Relaxed structures from a DFT study of an O vacancy near the interface of amorphous SiO2 on amorphous InGaZnO4

They can include metastable forms and reference structures, such as a clean host or a free molecule. Learned potentials proposed many of the starting structures, and made any amorphous part.

A periodic cell (Ga20In20O149Si35Zn20), relaxed in r2SCAN:
244
Lattice="11 0 0 0 11 0 0 0 26.3236" pbc="T T T"
Si 9.323 10.101 0.096
O 4.753 10.313 0.075
O 7.629 9.989 0.169
O 9.766 0.572 0.437
O 6.722 1.908 0.415
O 1.556 7.496 0.533
Zn 8.843 2.166 0.622
O 4.642 3.773 0.583
Zn 0.466 5.798 0.577
Ga 6.285 0.172 0.746
O 2.165 2.529 0.74
O 2.108 10.448 0.845
In 5.406 5.818 0.942
O 9.563 6.048 0.989
O 6.658 7.481 1.148
O 10.009 9.058 1.165
In 8.649 7.584 1.91
Ga 0.924 8.744 1.918
Zn 3.007 3.895 2.001
In 1.923 1.033 2.22
O 9.044 3.285 2.168
O 1.081 4.767 2.195
O 6.059 10.797 2.508
O 4.301 5.433 2.691
Zn 4.625 9.398 2.723
Ga 10.691 3.655 2.851
O 2.706 8.477 2.856
O 10.944 7.516 3.099
O 5.982 2.859 3.155
O 0.725 10.252 3.192
O 0.442 2.044 3.296
O 3.525 10.942 3.374
O 3.145 2.526 3.451
Zn 7.852 2.561 3.471
O 8.146 8.553 3.669
Ga 5.567 4.532 3.786
Zn 3.665 7.012 3.773
Zn 7.453 10.322 3.843
O 7.017 5.669 3.908
Zn 0.815 5.954 3.895
In 5.054 1.226 4.059
O 8.544 0.894 4.188
Ga 2.258 9.858 4.184
O 5.127 8.25 4.281
O 10.342 4.614 4.455
In 10.63 0.642 4.627
In 9.954 8.237 4.802
Zn 6.839 7.441 4.871
O 2.403 6.187 4.97
Ga 2.54 2.195 5.185
O 6.237 10.902 5.304
O 1.706 0.548 5.447
O 4.779 4.579 5.436
In 8.386 4.966 5.39
O 7.307 3.172 5.539
O 2.63 9.05 5.754
O 10.081 9.995 5.788
O 8.612 6.978 5.874
O 4.206 1.81 5.966
Zn 5.062 9.368 5.978
O 1.816 3.61 6.12
O 10.14 1.928 6.239
Zn 10.876 3.728 6.234
O 0.216 7.169 6.15
In 7.957 1.243 6.327
Ga 3.141 4.96 6.26
Ga 1.952 7.55 6.592
Ga 5.632 3.525 6.763
O 6.191 7.966 6.944
O 9.484 4.797 7.274
In 2.095 10.522 7.328
O 3.186 6.431 7.431
Ga 9.967 6.692 7.477
O 6.185 1.884 7.585
O 4.264 10.155 7.604
O 6.601 4.909 7.664
Zn 9.914 9.969 7.724
Ga 4.598 0.972 7.777
O 3.957 3.954 7.778
O 7.919 10.67 7.855
Ga 7.436 8.823 7.996
Zn 5.332 6.482 8.071
Zn 10.533 1.767 8.234
O 9.183 8.212 8.273
O 1.718 8.609 8.276
O 0.357 0.024 8.397
O 8.632 2.211 8.355
O 2.846 1.318 8.458
Ga 2.551 3.146 8.624
Ga 7.992 3.987 8.578
O 0.331 6.219 8.736
O 0.7 3.309 8.802
Ga 7.123 1.205 9.274
In 2.279 6.861 9.511
Ga 10.777 4.723 9.62
O 4.404 7.447 9.578
O 5.227 0.616 9.666
O 6.827 8.873 9.74
In 4.79 9.518 9.807
O 6.887 3.073 9.907
O 8.934 4.939 9.89
Zn 0.975 9.594 9.947
O 3.367 3.22 10.392
Zn 5.248 3.777 10.558
O 6.113 5.658 10.705
O 2.908 10.104 10.724
O 10.343 10.241 10.762
O 7.835 0.567 10.881
In 3.144 1.149 10.857
In 8.419 9.466 10.949
O 1.366 8.043 11.149
O 9.855 2.505 11.348
Zn 2.508 4.769 11.326
O 0.508 5.019 11.298
Ga 7.904 5.738 11.259
Ga 4.732 6.684 11.362
Ga 10.588 0.835 11.693
O 8.873 7.25 11.682
In 7.847 2.541 11.79
O 1.292 1.516 11.851
O 4.779 8.471 12.041
O 5.73 2.562 12.238
In 0.141 6.908 12.375
Zn 10.651 3.825 12.566
O 7.737 4.525 12.645
In 2.696 8.947 12.718
O 3.62 1.159 12.95
O 7.586 9.422 12.88
O 4.547 5.673 13.078
O 9.943 0.045 13.308
O 2.4 4.21 13.298
Si 5.118 1.561 13.43
O 2.189 6.882 13.422
O 5.935 0.159 13.529
Ga 5.762 9.196 13.519
Zn 7.929 0.173 13.648
O 10.258 5.492 13.649
Zn 8.497 7.84 13.602
O 10.382 8.397 13.666
O 1.372 10.161 13.76
In 1.911 2.068 13.853
In 6.059 4.229 13.917
Si 3.075 5.595 13.886
O 8.223 2.051 13.983
O 10.864 2.677 14.104
Si 10.827 9.897 14.096
O 6.595 7.732 14.435
O 4.083 9.248 14.481
O 5.153 2.542 14.689
Si 9.473 2.528 14.933
Si 9.752 5.428 15.178
O 8.638 6.625 15.4
O 9.065 4.002 15.491
O 3.375 5.577 15.471
O 6.336 5.294 15.583
O 10.32 10.037 15.646
Si 6.984 6.726 15.655
O 2.192 2.026 15.837
O 0.013 5.649 16.146
Si 4.055 9.715 16.051
O 9.72 1.548 16.189
O 5.38 10.626 16.23
O 2.734 10.523 16.483
O 7.886 10.765 16.495
Si 9.492 0.009 16.629
Si 2.472 1.039 17.05
Si 3.572 5.098 17.009
O 4.411 3.742 17.058
O 6.657 7.394 17.086
O 4.235 8.479 17.065
Si 6.493 0.192 17.237
O 6.309 1.792 17.398
O 2.079 4.915 17.638
Si 0.564 5.483 17.642
Si 4.954 2.525 17.939
O 4.415 6.127 17.945
Si 5.239 7.507 17.874
O 3.77 1.425 17.968
O 1.233 1.034 18.092
O 9.953 10.754 18.148
O 0.553 6.977 18.278
O 10.578 4.526 18.505
O 6.399 10.534 18.716
Si 10.947 0.724 18.991
O 10.068 2.049 19.303
O 5.686 8.081 19.332
O 5.327 3.075 19.425
O 2.577 8.089 19.61
Si 1.124 7.375 19.721
Si 10.333 3.559 19.778
Si 5.817 9.611 19.901
O 4.293 9.963 20.345
O 0.388 0.029 20.373
O 3.11 4.037 20.436
O 0.131 8.404 20.478
O 1.295 6.029 20.589
O 0.649 3.506 20.705
Si 4.689 3.85 20.673
O 9.101 4.097 20.707
O 5.273 5.353 20.87
Si 3.304 8.805 20.878
Si 1.759 4.58 21.107
O 6.684 9.783 21.249
Si 0.597 9.732 21.297
O 2.146 9.531 21.742
O 4.043 7.644 21.75
O 4.936 3.014 22.034
Si 5.02 6.399 22.078
Si 8.809 3.959 22.293
O 6.482 6.963 22.427
O 7.518 3.035 22.55
O 1.923 4.723 22.702
O 10.765 9.893 22.651
O 8.899 8.05 22.849
Si 6.705 10.364 22.783
O 6.031 0.833 22.877
Si 6.082 2.432 23.008
O 10.145 3.412 23.018
O 8.54 5.412 23.027
O 8.281 10.609 23.112
Si 7.857 6.887 23.229
O 4.381 5.561 23.341
Si 9.412 9.502 23.398
O 6.04 9.359 23.839
Si 2.926 5.066 23.906
O 5.756 2.888 24.532
Si 10.566 3.439 24.588
O 2.369 6.356 24.734
O 0.739 2.356 24.833
O 2.97 3.704 24.799
O 7.585 6.935 24.838
O 9.713 9.46 24.978
O 2.987 0.931 25.148
O 2.826 9.1 25.098
O 10.907 4.933 25.172
O 9.133 3.175 25.342
Si 2.247 2.381 25.447
In 8.705 5.272 25.645
In 6.187 8.466 25.647
Si 2.755 7.585 25.722
Si 3.152 10.486 25.921
Si 5.942 3.224 26.104
O 4.309 7.295 26.199
O 6.873 4.564 26.316

A periodic cell (Ga20In20O149Si35Zn20, charge +2), relaxed in r2SCAN:
244
Lattice="11 0 0 0 11 0 0 0 26.3236" pbc="T T T"
Si 9.321 10.097 0.11
O 4.733 10.271 0.117
O 7.629 9.973 0.215
O 6.724 1.884 0.426
O 9.785 0.554 0.484
Zn 0.472 5.782 0.541
O 1.563 7.471 0.529
Zn 8.839 2.142 0.567
O 4.658 3.744 0.582
O 2.153 2.516 0.739
Ga 6.269 0.151 0.752
O 2.071 10.411 0.846
In 5.413 5.788 0.91
O 9.57 6.015 0.982
O 6.647 7.461 1.147
O 10.021 9.041 1.161
In 8.644 7.572 1.854
Ga 0.907 8.754 1.87
Zn 3.009 3.875 1.968
O 9.042 3.255 2.133
In 1.871 1.026 2.198
O 1.07 4.755 2.191
O 6.019 10.802 2.524
O 4.284 5.422 2.673
Zn 4.585 9.404 2.684
Ga 10.669 3.654 2.829
O 2.696 8.476 2.843
O 10.946 7.537 3.105
O 5.96 2.841 3.189
O 0.69 10.262 3.187
O 0.445 2.067 3.344
Zn 7.822 2.523 3.375
O 3.478 10.951 3.362
O 3.139 2.538 3.455
O 8.122 8.551 3.623
Zn 3.652 6.997 3.715
Ga 5.519 4.514 3.787
Zn 0.79 5.949 3.827
Zn 7.404 10.31 3.84
O 6.985 5.63 3.894
In 5.003 1.214 4.062
Ga 2.227 9.848 4.145
O 8.493 0.894 4.189
O 5.099 8.245 4.289
O 10.292 4.623 4.436
In 10.583 0.642 4.617
Zn 6.811 7.425 4.751
In 9.9 8.237 4.775
O 2.364 6.221 4.963
Ga 2.478 2.217 5.155
O 6.188 10.889 5.327
O 4.726 4.593 5.445
In 8.339 4.958 5.385
O 1.646 0.58 5.459
O 7.23 3.183 5.612
O 2.602 9.089 5.738
O 10.039 9.992 5.788
O 8.521 6.995 5.869
O 4.14 1.815 5.985
Zn 5.03 9.329 5.999
O 1.763 3.623 6.128
O 10.073 1.929 6.248
Zn 10.817 3.727 6.179
O 0.143 7.177 6.151
In 7.892 1.236 6.301
Ga 3.084 4.969 6.253
Ga 1.902 7.553 6.435
Ga 5.584 3.516 6.76
O 6.057 7.948 7.088
O 9.454 4.814 7.279
In 1.995 10.571 7.298
O 3.086 6.479 7.431
Ga 9.895 6.697 7.461
O 6.106 1.847 7.603
O 4.187 10.111 7.648
Ga 4.526 0.933 7.739
O 6.523 4.896 7.712
Zn 9.857 9.966 7.712
O 3.895 4.017 7.789
O 7.831 10.648 7.872
Ga 7.373 8.786 8.047
Zn 5.241 6.411 8.088
Zn 10.46 1.793 8.233
O 1.577 8.703 8.214
O 9.134 8.206 8.307
O 0.268 0.052 8.436
O 8.554 2.219 8.376
O 2.815 1.317 8.498
Ga 2.541 3.144 8.63
Ga 7.886 3.972 8.614
O 0.299 6.207 8.749
O 0.697 3.285 8.873
Ga 7.046 1.15 9.196
In 2.134 7.037 9.332
Ga 10.736 4.702 9.603
O 5.149 0.565 9.707
O 4.218 7.22 9.758
O 6.76 8.801 9.809
In 4.73 9.449 9.798
O 6.752 3.052 9.93
O 8.911 4.886 9.891
Zn 0.952 9.658 9.963
O 3.348 3.273 10.432
O 7.778 0.48 10.776
In 3.28 1.115 10.831
O 6.236 5.681 10.826
O 2.867 10.083 10.759
Zn 5.231 3.858 10.861
O 10.38 10.225 10.906
In 8.412 9.45 10.989
O 1.426 7.962 11.1
O 0.438 4.956 11.314
Ga 8.006 5.685 11.33
O 9.838 2.435 11.357
Ga 4.945 6.784 11.479
In 7.811 2.391 11.645
Zn 1.875 3.701 11.632
O 8.94 7.227 11.714
Ga 10.657 0.849 11.764
O 1.363 1.672 11.836
O 4.825 8.558 12.028
O 5.82 2.581 12.391
In 0.208 6.879 12.39
Zn 10.204 3.909 12.617
O 8.041 4.335 12.633
O 4.265 5.571 12.668
In 2.708 8.922 12.757
O 3.638 1.202 12.969
O 7.689 9.44 12.978
O 9.967 0.128 13.4
O 2.14 6.867 13.448
O 5.978 0.129 13.475
Si 5.138 1.52 13.49
O 2.301 4.091 13.477
Ga 5.808 9.211 13.528
Zn 8.59 7.838 13.622
O 10.48 8.444 13.646
O 10.276 5.553 13.707
O 1.402 10.281 13.706
Si 3.044 5.526 13.784
Zn 7.954 0.139 13.901
In 1.888 1.942 14.002
O 10.851 2.707 14.079
Si 10.871 9.941 14.113
O 8.218 2.058 14.188
In 6.746 3.693 14.348
O 6.529 7.607 14.253
O 4.106 9.245 14.472
O 5.262 2.348 14.838
Si 9.572 2.528 15.034
Si 9.761 5.487 15.226
O 3.516 5.568 15.336
O 8.6 6.651 15.357
O 9.06 4.028 15.506
O 6.35 5.238 15.503
Si 6.926 6.705 15.544
O 10.405 10.049 15.677
O 2.094 2.043 15.972
Si 4.081 9.715 16.051
O 10.987 5.711 16.198
O 5.456 10.566 16.203
O 9.859 1.563 16.276
O 2.777 10.569 16.427
O 7.953 10.827 16.398
Si 9.567 0.009 16.669
Si 3.629 5.082 16.891
O 6.59 7.437 16.927
O 4.447 3.711 17.003
Si 2.48 1.017 17.134
O 4.187 8.498 17.086
Si 6.547 0.178 17.216
O 6.341 1.775 17.388
O 2.127 4.921 17.5
Si 0.625 5.49 17.66
O 4.457 6.104 17.849
Si 5.23 7.509 17.827
Si 4.984 2.523 17.934
O 3.809 1.413 17.99
O 1.28 0.897 18.204
O 9.945 10.726 18.194
O 0.63 6.97 18.309
O 10.66 4.499 18.502
O 6.508 10.49 18.674
Si 10.944 0.684 19.067
O 10.092 2.041 19.287
O 5.753 8.052 19.266
O 5.378 3.104 19.395
O 2.65 8.062 19.633
Si 10.373 3.545 19.782
Si 1.2 7.351 19.759
Si 5.895 9.574 19.865
O 4.371 9.948 20.284
O 3.135 3.973 20.406
O 0.306 0.011 20.472
O 0.213 8.377 20.524
O 1.359 5.984 20.591
O 0.682 3.463 20.711
Si 4.717 3.846 20.658
O 9.141 4.104 20.695
O 5.251 5.366 20.858
Si 3.374 8.822 20.875
Si 1.803 4.529 21.106
O 6.744 9.736 21.221
Si 0.65 9.71 21.353
O 2.227 9.589 21.714
O 4.105 7.68 21.776
O 4.981 3.007 22.012
Si 5.042 6.399 22.086
Si 8.845 3.954 22.283
O 6.519 6.931 22.422
O 7.553 3.032 22.538
O 1.971 4.668 22.699
O 10.868 9.804 22.741
Si 6.776 10.348 22.747
O 6.092 0.814 22.823
O 8.933 8.029 22.856
Si 6.122 2.411 22.983
O 10.182 3.397 22.996
O 8.578 5.395 23.045
O 8.359 10.598 23.046
Si 7.888 6.871 23.233
O 4.405 5.558 23.35
Si 9.455 9.476 23.403
O 6.121 9.367 23.834
Si 2.955 5.038 23.907
O 5.778 2.838 24.517
Si 10.588 3.411 24.567
O 2.373 6.322 24.733
O 0.756 2.326 24.822
O 2.997 3.68 24.811
O 7.602 6.92 24.843
O 9.682 9.455 24.996
O 2.825 9.075 25.097
O 2.998 0.904 25.174
O 10.922 4.901 25.166
O 9.145 3.147 25.305
Si 2.258 2.359 25.441
In 8.72 5.242 25.619
In 6.201 8.445 25.629
Si 2.76 7.556 25.711
Si 3.139 10.453 25.93
Si 5.952 3.195 26.083
O 4.317 7.273 26.188
O 6.885 4.534 26.296

A periodic cell (Ga20In20O149Si35Zn20, charge +2), relaxed in r2SCAN:
244
Lattice="11 0 0 0 11 0 0 0 26.3236" pbc="T T T"
O 6.899 4.555 0.03
Si 9.326 10.123 0.054
O 4.689 10.316 0.132
O 7.636 10.021 0.206
O 9.821 0.59 0.341
O 6.705 1.92 0.421
Zn 8.838 2.146 0.444
Zn 0.513 5.831 0.41
O 4.629 3.808 0.532
O 1.59 7.519 0.544
O 2.095 2.539 0.649
Ga 6.246 0.179 0.705
O 2.041 10.434 0.814
In 5.445 5.828 0.931
O 9.633 6.073 0.943
O 6.724 7.469 1.12
O 10.046 9.115 1.132
Zn 2.994 3.923 1.848
In 8.724 7.62 1.845
Ga 0.902 8.856 1.84
O 9.05 3.332 1.952
In 1.814 1.086 2.133
O 1.069 4.808 2.081
O 5.986 10.88 2.487
Zn 4.515 9.514 2.64
Ga 10.638 3.735 2.724
O 4.262 5.495 2.651
O 2.636 8.578 2.871
O 5.926 2.981 3.128
O 10.885 7.653 3.115
O 0.642 10.387 3.128
Zn 7.788 2.672 3.183
O 0.425 2.177 3.294
O 3.12 2.592 3.311
O 3.449 0.025 3.375
O 8.106 8.683 3.533
Zn 3.618 7.073 3.626
Zn 0.719 6.007 3.654
Zn 7.456 10.47 3.747
Ga 5.484 4.618 3.81
O 6.978 5.698 3.797
In 4.993 1.326 3.96
O 8.461 1.098 4.069
O 5.059 8.336 4.247
Ga 2.144 9.988 4.155
O 10.224 4.723 4.312
Zn 6.797 7.513 4.549
In 10.511 0.781 4.572
O 2.295 6.235 4.829
In 9.821 8.358 4.794
Ga 2.421 2.327 5.005
O 6.246 0.069 5.25
O 1.591 0.705 5.361
In 8.307 5.071 5.368
O 4.708 4.832 5.48
O 7.135 3.34 5.58
O 9.815 10.166 5.73
O 4.134 2.058 5.821
O 8.383 7.122 5.803
O 2.164 9.179 5.761
O 1.685 3.729 5.932
Zn 5.197 9.478 5.878
Zn 10.77 3.853 6.101
O 9.97 2.076 6.199
O 0.028 7.373 6.241
Ga 1.821 7.475 6.154
In 7.82 1.398 6.253
Ga 3.007 4.986 6.255
Ga 5.542 3.638 6.728
O 9.491 4.955 7.191
O 5.918 8.116 7.174
O 4.079 10.339 7.221
In 1.774 10.716 7.248
O 2.868 6.552 7.367
Ga 4.416 1.12 7.522
Ga 9.819 6.783 7.515
O 6.023 1.982 7.586
Zn 9.661 10.104 7.685
O 3.779 4.093 7.788
O 6.472 4.951 7.769
O 7.651 10.693 7.9
Zn 5.221 6.457 7.977
Ga 7.268 8.845 8.148
Zn 10.359 1.94 8.205
O 0.075 0.169 8.328
O 2.735 1.385 8.302
O 9.04 8.299 8.302
O 8.423 2.27 8.37
O 2.031 9.129 8.676
Ga 2.533 3.141 8.758
O 0.668 3.384 8.848
Ga 7.675 3.941 8.798
O 0.198 6.374 8.851
Ga 6.926 1.104 9.193
In 4.139 9.601 9.246
In 2.083 7.132 9.308
O 5.049 0.506 9.526
O 4.257 7.442 9.523
Ga 10.716 4.782 9.617
O 8.882 4.867 9.892
O 6.733 8.714 9.951
O 6.622 3.052 10.089
Zn 1.111 9.74 10.328
O 3.346 3.212 10.507
O 7.708 0.411 10.744
O 6.233 5.79 10.744
Ga 5.613 7.48 10.836
O 10.413 10.282 10.905
O 3.009 10.168 11.012
In 8.47 9.437 11.074
In 3.656 1.146 11.158
Zn 5.176 4.032 11.162
O 1.556 7.902 11.212
O 0.451 4.899 11.338
Ga 7.982 5.659 11.349
O 9.758 2.371 11.419
Zn 1.801 3.551 11.689
O 8.832 7.226 11.709
In 7.704 2.236 11.787
Ga 10.691 0.854 11.876
O 1.426 1.596 11.941
O 5.571 2.103 12.237
O 4.977 8.417 12.236
Zn 10.151 3.845 12.615
O 7.816 4.29 12.617
In 0.513 6.705 12.571
In 2.95 8.802 12.846
O 4.718 4.923 13.008
O 7.797 9.402 13.061
O 3.622 0.947 13.335
O 2.534 6.582 13.326
O 2.35 3.931 13.524
O 10.107 10.988 13.464
Zn 8.684 7.728 13.643
Si 5.166 1.342 13.67
O 10.201 5.489 13.681
O 10.577 8.265 13.669
Ga 5.941 9.078 13.698
Si 3.316 5.22 13.84
O 1.521 10.018 13.801
O 6.045 10.987 13.76
Zn 8.039 0.048 14.068
In 1.876 1.864 14.13
O 8.252 1.975 14.073
O 10.858 2.637 14.057
In 6.329 4.062 14.183
Si 10.976 9.767 14.159
O 6.79 7.564 14.467
O 4.219 9.063 14.631
O 5.405 2.386 14.834
Si 9.542 2.447 14.985
Si 9.862 5.366 15.272
O 3.655 5.397 15.419
O 9.154 3.934 15.546
O 8.819 6.587 15.594
O 10.441 9.878 15.711
O 6.559 5.218 15.768
Si 7.165 6.674 15.781
O 2.126 1.934 16.099
O 0.227 5.54 16.078
O 9.876 1.432 16.189
Si 4.144 9.597 16.179
O 5.468 10.516 16.334
O 7.99 10.717 16.412
O 2.826 10.439 16.541
Si 9.616 10.9 16.656
Si 3.76 4.988 16.993
O 4.525 3.59 17.085
O 6.766 7.435 17.134
Si 2.542 0.897 17.239
O 4.302 8.398 17.229
Si 6.618 0.083 17.292
O 6.42 1.671 17.509
O 2.254 4.903 17.604
Si 0.736 5.444 17.609
O 4.623 5.996 17.931
Si 5.056 2.414 18.029
Si 5.361 7.422 17.961
O 3.876 1.308 18.081
O 0.664 6.951 18.206
O 9.982 10.681 18.193
O 1.359 0.768 18.327
O 10.716 4.491 18.432
O 6.623 10.359 18.733
Si 10.953 0.648 19.082
O 10.139 2.037 19.207
O 5.809 7.957 19.43
O 5.406 3.033 19.486
O 2.649 8.065 19.571
Si 10.401 3.541 19.707
Si 1.194 7.36 19.669
Si 5.944 9.513 19.934
O 4.407 9.913 20.277
O 3.144 4.008 20.419
O 0.206 8.392 20.428
O 0.194 0.024 20.538
O 1.337 6.002 20.522
O 9.134 4.085 20.582
O 0.687 3.482 20.673
Si 4.716 3.831 20.697
Si 3.361 8.811 20.826
O 5.29 5.338 20.893
Si 1.79 4.565 21.076
Si 0.626 9.69 21.323
O 6.758 9.743 21.296
O 2.213 9.601 21.642
O 4.035 7.647 21.749
O 4.919 3.001 22.068
Si 5.015 6.405 22.078
Si 8.816 3.971 22.167
O 7.522 3.054 22.441
O 6.457 7.001 22.445
O 1.932 4.752 22.672
O 10.891 9.71 22.744
O 8.889 8.042 22.802
Si 6.804 10.385 22.796
O 6.114 0.844 22.872
O 10.152 3.424 22.896
O 8.542 5.418 22.887
Si 6.122 2.443 22.981
O 8.395 10.624 23.072
Si 7.866 6.866 23.174
O 4.382 5.576 23.352
Si 9.456 9.452 23.383
Si 2.934 5.05 23.888
O 6.135 9.428 23.897
O 5.826 2.912 24.512
Si 10.549 3.441 24.462
O 0.711 2.347 24.723
O 2.977 3.659 24.734
O 2.381 6.298 24.797
O 7.62 6.881 24.795
O 9.653 9.383 24.98
O 2.946 0.899 25.113
O 10.888 4.923 25.082
O 2.83 9.079 25.076
O 9.1 3.183 25.197
Si 2.207 2.357 25.357
In 8.721 5.254 25.637
In 6.265 8.426 25.622
Si 2.787 7.574 25.723
Si 3.115 10.469 25.897
Si 5.946 3.243 26.082
O 4.346 7.313 26.203

A periodic cell (Ga20In20O149Si35Zn20), relaxed in r2SCAN:
244
Lattice="11 0 0 0 11 0 0 0 26.3236" pbc="T T T"
Si 9.31 10.095 0.101
O 4.738 10.308 0.102
O 7.616 9.979 0.178
O 9.75 0.568 0.434
O 6.711 1.897 0.411
O 1.551 7.49 0.541
Zn 8.831 2.163 0.63
O 4.633 3.761 0.581
Zn 0.459 5.795 0.577
Ga 6.276 0.165 0.761
O 2.161 2.52 0.755
In 5.401 5.806 0.939
O 2.091 10.439 0.861
O 9.558 6.045 0.996
O 6.649 7.472 1.155
O 10.001 9.057 1.172
In 8.642 7.578 1.918
Ga 0.926 8.748 1.92
Zn 3.008 3.892 2.012
In 1.933 1.03 2.24
O 9.044 3.28 2.176
O 1.08 4.762 2.188
O 6.069 10.785 2.526
O 4.317 5.419 2.696
Zn 4.641 9.386 2.744
Ga 10.695 3.648 2.85
O 2.724 8.473 2.857
O 10.949 7.524 3.105
O 5.987 2.839 3.163
O 0.735 10.244 3.213
O 0.44 2.035 3.3
O 3.537 10.942 3.387
O 3.139 2.534 3.476
Zn 7.865 2.556 3.492
O 8.139 8.534 3.683
Ga 5.586 4.518 3.789
Zn 3.677 7.001 3.775
O 7.034 5.654 3.928
Zn 0.823 5.96 3.882
Zn 7.462 10.307 3.863
In 5.079 1.206 4.086
O 8.555 0.878 4.198
Ga 2.275 9.844 4.188
O 5.136 8.234 4.306
O 10.369 4.607 4.461
In 10.642 0.634 4.64
In 9.944 8.242 4.808
O 2.419 6.148 4.945
Zn 6.837 7.413 4.915
Ga 2.572 2.188 5.211
O 6.255 10.874 5.334
O 4.801 4.562 5.442
In 8.404 4.956 5.42
O 1.72 0.55 5.462
O 7.343 3.155 5.524
O 2.64 9.033 5.756
O 10.063 9.999 5.812
O 8.616 6.968 5.895
O 4.232 1.798 5.984
Zn 5.068 9.32 6.017
O 0.195 7.154 6.13
O 10.159 1.951 6.225
Zn 10.929 3.743 6.217
In 7.978 1.231 6.337
O 1.89 3.571 6.253
Ga 3.187 4.991 6.275
Ga 1.906 7.559 6.59
Ga 5.676 3.539 6.773
O 6.219 7.937 6.992
O 9.549 4.786 7.283
In 2.137 10.532 7.334
O 2.99 6.378 7.465
Ga 9.969 6.701 7.489
O 6.232 1.899 7.58
O 6.723 4.897 7.623
O 4.274 10.164 7.608
Ga 4.661 0.967 7.79
O 4.061 3.994 7.832
Zn 9.967 9.971 7.761
O 7.942 10.695 7.909
Ga 7.454 8.858 7.983
Zn 10.578 1.791 8.198
O 9.192 8.232 8.277
O 1.671 8.642 8.255
O 0.401 0.069 8.386
O 8.682 2.186 8.384
Zn 5.657 6.46 8.428
O 2.908 1.353 8.479
Ga 2.566 3.178 8.507
Ga 8.045 3.95 8.573
O 0.73 3.319 8.806
O 0.288 6.278 8.796
Ga 7.178 1.18 9.316
In 2.3 6.898 9.475
Ga 10.784 4.725 9.594
O 4.36 7.491 9.56
O 5.305 0.597 9.659
O 6.825 8.838 9.727
O 6.901 3.058 9.892
O 8.955 4.916 9.891
In 4.788 9.527 9.858
Zn 0.984 9.604 9.934
O 3.314 3.287 10.393
O 6.168 5.705 10.415
Zn 5.254 3.812 10.477
O 2.859 10.154 10.679
O 10.301 10.214 10.663
In 3.075 1.198 10.814
In 8.417 9.401 10.924
O 7.926 0.601 10.969
Ga 7.886 5.777 11.174
O 1.374 8.057 11.152
Ga 2.499 4.827 11.261
O 0.548 4.972 11.274
O 9.864 2.577 11.352
Zn 4.905 6.82 11.412
Ga 10.453 0.838 11.55
O 8.883 7.256 11.657
O 1.207 1.414 11.813
In 7.85 2.675 11.793
O 4.785 8.699 12.029
O 5.693 2.594 12.19
In 0.158 6.899 12.36
Zn 10.875 3.74 12.612
O 7.611 4.644 12.602
In 2.722 8.991 12.682
O 7.576 9.422 12.848
O 3.593 1.14 12.898
O 2.404 4.392 13.104
O 4.582 5.763 13.081
O 9.933 0.047 13.227
Zn 7.907 0.245 13.409
Si 5.08 1.601 13.388
O 2.204 7.006 13.446
O 5.93 0.216 13.523
Ga 5.748 9.282 13.538
O 10.303 5.459 13.613
Zn 8.471 7.847 13.581
O 10.389 8.403 13.626
Si 3.099 5.697 13.834
O 1.336 10.23 13.803
In 1.725 1.438 13.894
O 8.235 2.086 13.918
In 5.969 4.285 13.904
O 10.906 2.596 14.145
Si 10.758 9.907 14.065
O 6.569 7.808 14.474
O 4.042 9.302 14.492
O 5.117 2.574 14.65
Si 9.465 2.519 14.907
Si 9.756 5.43 15.132
O 8.629 6.629 15.313
O 9.077 4.003 15.444
O 3.347 5.558 15.425
O 6.327 5.323 15.573
Si 6.979 6.754 15.643
O 10.245 10.052 15.602
O 2.211 1.885 15.787
O 10.981 5.671 16.139
Si 4.036 9.694 16.079
O 9.643 1.543 16.178
O 5.331 10.643 16.253
Si 9.433 0.006 16.625
O 2.702 10.443 16.585
O 7.841 10.734 16.551
O 4.367 3.721 17.021
Si 3.556 5.094 16.968
O 4.269 8.431 17.04
Si 2.462 0.989 17.081
O 6.699 7.37 17.11
Si 6.452 0.193 17.261
O 6.283 1.796 17.402
O 2.063 4.933 17.608
Si 0.542 5.479 17.629
Si 4.926 2.531 17.929
O 4.427 6.095 17.914
Si 5.264 7.472 17.872
O 3.751 1.42 17.983
O 1.212 1.063 18.104
O 9.959 10.741 18.122
O 0.513 6.963 18.287
O 10.574 4.498 18.488
O 6.344 10.541 18.743
Si 10.925 0.717 18.987
O 10.035 2.033 19.304
O 5.672 8.063 19.335
O 5.298 3.102 19.406
O 2.542 8.056 19.622
Si 1.082 7.355 19.732
Si 10.32 3.544 19.77
Si 5.781 9.592 19.913
O 4.254 9.935 20.348
O 0.366 0.013 20.364
O 3.091 4.054 20.443
O 0.092 8.392 20.482
O 1.238 6.01 20.605
O 0.637 3.48 20.698
Si 4.67 3.859 20.668
O 9.096 4.094 20.704
O 5.263 5.358 20.873
Si 3.267 8.779 20.887
Si 1.73 4.568 21.116
Si 0.564 9.721 21.297
O 6.644 9.764 21.263
O 2.11 9.509 21.747
O 4.013 7.629 21.764
O 4.927 3.01 22.02
Si 4.999 6.391 22.089
Si 8.798 3.953 22.29
O 6.456 6.96 22.447
O 7.508 3.023 22.542
O 10.731 9.896 22.648
O 1.896 4.706 22.712
Si 6.673 10.355 22.792
O 6.007 0.829 22.875
O 8.877 8.044 22.853
Si 6.068 2.428 23.001
O 10.133 3.407 23.021
O 8.521 5.404 23.021
O 8.249 10.598 23.121
Si 7.839 6.877 23.235
O 4.359 5.542 23.343
Si 9.385 9.496 23.403
Si 2.904 5.054 23.912
O 6.006 9.361 23.856
O 5.746 2.887 24.526
Si 10.553 3.432 24.592
O 2.353 6.35 24.737
O 0.725 2.35 24.847
O 2.953 3.696 24.809
O 7.575 6.925 24.845
O 9.695 9.452 24.981
O 2.817 9.095 25.111
O 2.972 0.921 25.164
O 10.894 4.928 25.173
O 9.12 3.17 25.347
Si 2.233 2.372 25.461
In 8.697 5.266 25.654
Si 2.747 7.577 25.727
In 6.178 8.458 25.656
Si 3.14 10.478 25.939
Si 5.932 3.214 26.1
O 4.302 7.281 26.198
O 6.866 4.552 26.319
